Relaxed structures: P-62m CaAgAs(0001) on P-6m2 InSe(0001)

2 cells of CaAgAs(0001) on 6 of InSe(0001), with [11-20] along [1-100]; the film is strained by −2.9% and −2.9% in the plane and +2.1% along its normal. The learned potential PET-MAD placed the film on the substrate, for up to three pairs of terminations. DFT then relaxed up to 6 Å on each side of the interface, with the rest of the substrate held and the rest of the film rigid, and the same atoms of each slab alone.

The interface (36 Ag, 36 As, 36 Ca, 48 In and 48 Se atoms), relaxed in r2SCAN+rVV10:
204
Lattice="0 6.9732 0 -12.0779 0 0 0 0 76.8" pbc="T T F"
Se -12.073 0.007 8.738
Se -8.047 0.007 8.738
Se -4.021 0.007 8.738
Se -10.06 3.493 8.738
Se -6.034 3.493 8.738
Se -2.008 3.493 8.738
In -12.073 2.331 10.01
In -8.047 2.331 10.01
In -4.021 2.331 10.01
In -10.06 5.817 10.01
In -6.034 5.817 10.01
In -2.008 5.817 10.01
In -8.052 2.324 12.799
In -4.026 2.324 12.799
In 0 2.324 12.799
In -10.065 5.811 12.799
In -6.039 5.811 12.799
In -2.013 5.811 12.799
Se -8.052 0 14.067
Se -4.026 0 14.067
Se 0 0 14.067
Se -10.065 3.487 14.067
Se -6.039 3.487 14.067
Se -2.013 3.487 14.067
Se -10.065 1.162 17.189
Se -6.039 1.162 17.189
Se -2.013 1.162 17.189
Se -8.052 4.649 17.189
Se -4.026 4.649 17.189
Se 0 4.649 17.189
In -8.052 0 18.457
In -4.026 0 18.457
In 0 0 18.457
In -10.065 3.487 18.457
In -6.039 3.487 18.457
In -2.013 3.487 18.457
In -8.052 0 21.244
In -4.026 0 21.244
In 0 0 21.244
In -10.065 3.487 21.244
In -6.039 3.487 21.244
In -2.013 3.487 21.244
Se -10.065 1.162 22.512
Se -6.039 1.162 22.512
Se -2.013 1.162 22.512
Se -8.052 4.649 22.512
Se -4.026 4.649 22.512
Se 0 4.649 22.512
Se -8.052 0 25.634
Se -4.026 0 25.634
Se 0 0 25.634
Se -10.065 3.487 25.634
Se -6.039 3.487 25.634
Se -2.013 3.487 25.634
In -8.052 2.324 26.902
In -4.026 2.324 26.902
In 0 2.324 26.902
In -10.065 5.811 26.902
In -6.039 5.811 26.902
In -2.013 5.811 26.902
In -8.052 2.324 29.69
In -4.026 2.324 29.69
In 0 2.324 29.69
In -10.065 5.811 29.69
In -6.039 5.811 29.69
In -2.013 5.811 29.69
Se -8.052 0 30.957
Se -4.026 0 30.957
Se 0 0 30.957
Se -10.065 3.487 30.957
Se -6.039 3.487 30.957
Se -2.013 3.487 30.957
Se -10.065 1.162 34.079
Se -6.039 1.162 34.079
Se -2.013 1.162 34.079
Se -8.052 4.649 34.079
Se -4.026 4.649 34.079
Se 0 4.649 34.079
In -6.039 3.513 35.325
In -8.055 6.968 35.315
In -4.024 6.968 35.315
In -10.087 3.477 35.36
In -1.99 3.476 35.358
In 0.001 6.965 35.356
In -2.011 3.545 38.146
In -6.029 3.578 38.103
In -8.055 6.938 38.096
In -4.005 6.937 38.097
In -10.046 3.545 38.151
In -12.064 6.863 38.165
Se -10.051 1.146 39.411
Se -2.003 1.146 39.403
Se -6.029 1.228 39.373
Se -12.069 4.591 39.518
Se -8.047 4.666 39.506
Se -4.007 4.664 39.503
As -6.006 5.714 41.876
Ca -8.641 6.909 41.929
Ca -3.368 6.905 41.933
Ca -6.002 2.832 41.976
As -8.066 2.114 43.867
As -3.94 2.113 43.867
Ag -7.551 4.741 43.938
Ag -4.457 4.74 43.941
As -10.085 5.576 43.949
Ag -6.003 0.374 43.978
Ag -12.041 3.832 43.975
As -1.92 5.574 43.95
Ag -10.573 1.224 44.065
Ag -1.432 1.222 44.064
Ca -8.518 0.062 46.106
Ca -3.486 0.061 46.104
As -12.043 2.124 46.096
Ca -6.002 2.673 46.078
Ca -9.512 3.581 46.084
Ca -2.492 3.581 46.086
As -6.004 5.576 46.119
Ca -12.041 6.155 46.117
Ag -5.992 0.341 48.277
Ag -10.577 1.246 48.278
Ag -1.434 1.23 48.277
As -8.019 2.096 48.278
As -3.982 2.102 48.279
Ag -12.031 3.827 48.277
Ag -7.473 4.717 48.277
Ag -4.538 4.733 48.278
As -10.021 5.589 48.279
As -1.98 5.583 48.278
Ca -8.541 0.076 50.456
Ca -3.462 0.071 50.455
As -12.044 2.107 50.456
Ca -5.997 2.667 50.457
Ca -9.501 3.557 50.455
Ca -2.502 3.563 50.456
As -6.005 5.594 50.456
Ca -12.036 6.154 50.457
Ag -5.992 0.341 52.632
Ag -10.577 1.246 52.634
Ag -1.434 1.23 52.633
As -8.019 2.096 52.634
As -3.982 2.102 52.635
Ag -12.031 3.827 52.632
Ag -7.473 4.717 52.633
Ag -4.538 4.733 52.634
As -10.021 5.589 52.635
As -1.98 5.583 52.634
Ca -8.541 0.076 54.812
Ca -3.462 0.071 54.811
As -12.044 2.107 54.811
Ca -5.997 2.667 54.813
Ca -9.501 3.557 54.811
Ca -2.502 3.563 54.812
As -6.005 5.594 54.811
Ca -12.036 6.154 54.813
Ag -5.992 0.341 56.988
Ag -10.577 1.246 56.99
Ag -1.434 1.23 56.989
As -8.019 2.096 56.99
As -3.982 2.102 56.99
Ag -12.031 3.827 56.988
Ag -7.473 4.717 56.989
Ag -4.538 4.733 56.99
As -10.021 5.589 56.99
As -1.98 5.583 56.99
Ca -8.541 0.076 59.168
Ca -3.462 0.071 59.167
As -12.044 2.107 59.167
Ca -5.997 2.667 59.168
Ca -9.501 3.557 59.167
Ca -2.502 3.563 59.168
As -6.005 5.594 59.167
Ca -12.036 6.154 59.168
Ag -5.992 0.341 61.344
Ag -10.577 1.246 61.345
Ag -1.434 1.23 61.344
As -8.019 2.096 61.346
As -3.982 2.102 61.346
Ag -12.031 3.827 61.344
Ag -7.473 4.717 61.344
Ag -4.538 4.733 61.345
As -10.021 5.589 61.346
As -1.98 5.583 61.346
Ca -8.545 0.096 63.52
Ca -3.463 0.096 63.518
As -12.042 2.09 63.505
Ca -6.004 2.666 63.498
Ca -2.491 3.549 63.506
Ca -9.514 3.55 63.511
As -6.006 5.621 63.524
Ca -12.043 6.128 63.536
Ag -7.446 4.711 65.584
Ag -4.551 4.716 65.575
Ag -6.001 0.323 65.672
Ag -10.538 1.263 65.668
Ag -1.47 1.261 65.664
As -7.967 2.074 65.664
As -4.039 2.077 65.657
Ag -12.042 3.806 65.708
As -9.977 5.602 65.761
As -2.028 5.603 65.758
Ca -9.46 3.4 67.61
Ca -2.559 3.402 67.61
Ca -12.044 6.375 67.625
As -12.046 2.27 68.069

The strained slab of P-62m CaAgAs(0001) alone (36 Ag, 36 As and 36 Ca atoms), relaxed in r2SCAN+rVV10:
108
Lattice="0 6.9732 0 -12.0779 0 0 0 0 40.32" pbc="T T F"
As -5.997 5.741 6.923
Ca -6 2.865 7.34
Ca -8.569 6.884 7.372
Ca -3.426 6.886 7.373
As -8.042 2.105 9.211
As -3.959 2.106 9.211
Ag -5.999 0.301 9.255
Ag -7.515 4.735 9.302
Ag -4.484 4.736 9.301
As -10.072 5.566 9.311
As -1.926 5.566 9.312
Ag -12.038 3.84 9.378
Ag -10.55 1.211 9.454
Ag -1.454 1.213 9.455
As -12.041 2.121 11.445
Ca -5.999 2.646 11.421
Ca -9.501 3.575 11.438
Ca -2.499 3.576 11.44
Ca -8.506 0.049 11.463
Ca -3.493 0.049 11.462
As -6.001 5.564 11.467
Ca -12.038 6.151 11.477
Ag -5.989 0.331 13.628
Ag -10.575 1.236 13.63
Ag -1.431 1.22 13.629
As -8.017 2.087 13.63
As -3.98 2.093 13.63
Ag -12.028 3.818 13.628
Ag -7.47 4.707 13.629
Ag -4.536 4.723 13.63
As -10.019 5.579 13.63
As -1.978 5.573 13.63
Ca -8.539 0.067 15.808
Ca -3.46 0.061 15.807
As -12.041 2.098 15.807
Ca -5.994 2.658 15.808
Ca -9.499 3.548 15.807
Ca -2.5 3.553 15.808
As -6.002 5.584 15.807
Ca -12.033 6.144 15.808
Ag -5.989 0.331 17.984
Ag -10.575 1.236 17.985
Ag -1.431 1.22 17.985
As -8.017 2.087 17.986
As -3.98 2.093 17.986
Ag -12.028 3.818 17.984
Ag -7.47 4.707 17.985
Ag -4.536 4.723 17.985
As -10.019 5.579 17.986
As -1.978 5.573 17.986
Ca -8.539 0.067 20.164
Ca -3.46 0.061 20.162
As -12.041 2.098 20.163
Ca -5.994 2.658 20.164
Ca -9.499 3.548 20.162
Ca -2.5 3.553 20.164
As -6.002 5.584 20.163
Ca -12.033 6.144 20.164
Ag -5.989 0.331 22.34
Ag -10.575 1.236 22.341
Ag -1.431 1.22 22.34
As -8.017 2.087 22.341
As -3.98 2.093 22.342
Ag -12.028 3.818 22.34
Ag -7.47 4.707 22.34
Ag -4.536 4.723 22.341
As -10.019 5.579 22.342
As -1.978 5.573 22.341
Ca -8.539 0.067 24.519
Ca -3.46 0.061 24.518
As -12.041 2.098 24.519
Ca -5.994 2.658 24.52
Ca -9.499 3.548 24.518
Ca -2.5 3.553 24.519
As -6.002 5.584 24.519
Ca -12.033 6.144 24.52
Ag -5.989 0.331 26.695
Ag -10.575 1.236 26.697
Ag -1.431 1.22 26.696
As -8.017 2.087 26.697
As -3.98 2.093 26.698
Ag -12.028 3.818 26.695
Ag -7.47 4.707 26.696
Ag -4.536 4.723 26.697
As -10.019 5.579 26.698
As -1.978 5.573 26.697
Ca -6.001 2.656 28.849
Ca -8.543 0.086 28.872
Ca -3.461 0.086 28.87
As -12.039 2.08 28.856
Ca -9.511 3.541 28.862
Ca -2.489 3.539 28.858
As -6.003 5.611 28.876
Ca -12.04 6.118 28.887
Ag -7.444 4.702 30.936
Ag -4.549 4.707 30.927
Ag -5.998 0.313 31.024
Ag -10.535 1.253 31.02
Ag -1.468 1.252 31.015
As -7.965 2.064 31.016
As -4.036 2.067 31.009
Ag -12.04 3.797 31.059
As -9.974 5.592 31.112
As -2.025 5.594 31.109
Ca -9.458 3.39 32.962
Ca -2.557 3.392 32.961
Ca -12.041 6.365 32.977
As -12.044 2.26 33.42
